Relaxed structures: I41md NbP(103) on P4/mmm FePd(100)

2 cells of NbP(103) on 5 of FePd(100), with [010] along [02-1]; the film is strained by +2.5% and −3.0% in the plane and +0.5% along its normal. The learned potential PET-MAD placed the film on the substrate, for up to three pairs of terminations. DFT then relaxed up to 6 Å on each side of the interface, with the rest of the substrate held and the rest of the film rigid, and the same atoms of each slab alone.

The interface (25 Fe, 20 Nb, 20 P and 25 Pd atoms), relaxed in r2SCAN+rVV10:
90
Lattice="-5.3998 3.7214 0 -2.6999 -7.4428 0 0 0 38.4" pbc="T T F"
Pd -4.05 -5.582 6.962
Pd -6.75 -1.861 6.962
Pd -4.05 -1.861 6.962
Pd -1.35 -1.861 6.962
Pd -4.05 1.861 6.962
Fe -5.4 -3.721 8.312
Fe -2.7 -3.721 8.312
Fe -5.4 0 8.312
Fe -2.7 0 8.312
Fe 0 0 8.312
Pd -4.05 -5.582 9.662
Pd -6.75 -1.861 9.662
Pd -4.05 -1.861 9.662
Pd -1.35 -1.861 9.662
Pd -4.05 1.861 9.662
Fe -5.4 -3.721 11.012
Fe -2.7 -3.721 11.012
Fe -5.4 0 11.012
Fe -2.7 0 11.012
Fe 0 0 11.012
Pd -4.05 -5.582 12.362
Pd -6.75 -1.861 12.362
Pd -4.05 -1.861 12.362
Pd -1.35 -1.861 12.362
Pd -4.05 1.861 12.362
Fe -5.4 -3.721 13.712
Fe -2.7 -3.721 13.712
Fe -5.4 0 13.712
Fe -2.7 0 13.712
Fe 0 0 13.712
Pd -1.363 -1.881 15.032
Pd -4.049 1.839 15.007
Pd -4.036 -5.601 15.079
Pd -6.736 -1.821 15.106
Pd -4.045 -1.824 15.101
Fe -8.031 -3.725 16.224
Fe -5.289 -3.707 16.271
Fe -2.716 -3.749 16.444
Fe -2.791 0.031 16.374
Fe -5.467 0.017 16.508
Pd -1.355 -1.688 17.691
Pd -4.012 2.052 17.653
Pd -3.891 -6.005 17.869
Pd -6.623 -2.135 17.935
Pd -3.966 -1.654 17.958
Fe -4.933 -3.94 18.664
Fe -2.424 -3.737 18.865
Fe -5.396 0.276 19.067
Fe -3.015 0.577 19.407
Fe -5.504 3.238 19.458
P -6.455 -1.349 20.305
P -3.778 -3.106 20.501
P -4.597 1.545 20.922
Nb -3.38 -5.575 20.987
Nb -6.073 -3.713 21.099
P -1.834 -0.387 21.062
Nb -1.56 -2.83 21.612
Nb -4.265 -0.911 21.608
P -4.903 -4.99 22.925
P -7.622 -3.094 22.934
P -3.13 -2.201 23.514
P -5.82 -0.339 23.503
Nb -1.849 -0.01 23.538
Nb -4.549 1.855 23.5
Nb -2.769 -4.665 24.15
Nb -5.471 -2.81 24.152
P -0.695 -1.277 25.413
P -3.405 0.594 25.413
P -4.335 -4.071 26.041
P -7.035 -2.211 26.041
Nb -3.038 -1.878 26.036
Nb -5.737 -0.017 26.036
Nb -3.97 -6.551 26.672
Nb -6.67 -4.69 26.672
P -1.89 -3.119 27.934
P -4.59 -1.258 27.934
P -2.839 1.468 28.525
P -5.539 3.329 28.525
Nb -4.235 -3.749 28.573
Nb -6.935 -1.889 28.573
Nb -2.467 -1.008 29.285
Nb -5.167 0.853 29.285
P -3.129 -5.05 30.524
P -5.829 -3.189 30.524
Nb -0.046 -0.016 30.893
Nb -2.746 1.845 30.893
Nb -3.578 -2.753 31.298
Nb -6.278 -0.892 31.298
P -1.168 -2.112 31.397
P -3.868 -0.252 31.397

The strained slab of I41md NbP(103) alone (20 Nb and 20 P atoms), relaxed in r2SCAN+rVV10:
40
Lattice="-5.3998 3.7214 0 -2.6999 -7.4428 0 0 0 24" pbc="T T F"
P -4.034 -3.802 6.506
P -6.734 -1.941 6.506
P -2.114 -0.904 7.063
P -4.814 0.957 7.063
Nb -3.605 -6.141 7.242
Nb -6.305 -4.28 7.242
Nb -1.791 -3.371 7.647
Nb -4.491 -1.51 7.647
P -5.16 -5.553 9.066
P -7.86 -3.693 9.066
P -3.358 -2.78 9.568
P -6.058 -0.919 9.568
Nb -2.096 -0.597 9.595
Nb -4.796 1.264 9.595
Nb -3.003 -5.248 10.23
Nb -5.703 -3.387 10.23
P -0.943 -1.856 11.501
P -3.643 0.005 11.501
P -4.567 -4.646 12.118
P -7.267 -2.785 12.118
Nb -3.269 -2.452 12.113
Nb -5.969 -0.591 12.113
Nb -1.502 0.318 12.749
Nb -4.202 2.179 12.749
P -2.122 -3.693 14.011
P -4.822 -1.833 14.011
P -0.371 -0.967 14.602
P -3.071 0.894 14.602
Nb -4.467 -4.324 14.65
Nb -7.167 -2.463 14.65
Nb -2.698 -1.582 15.362
Nb -5.398 0.279 15.362
P -3.361 -5.624 16.601
P -6.061 -3.763 16.601
Nb -0.278 -0.59 16.97
Nb -2.977 1.271 16.97
Nb -3.81 -3.327 17.375
Nb -6.51 -1.467 17.375
P -1.399 -2.687 17.474
P -4.099 -0.826 17.474
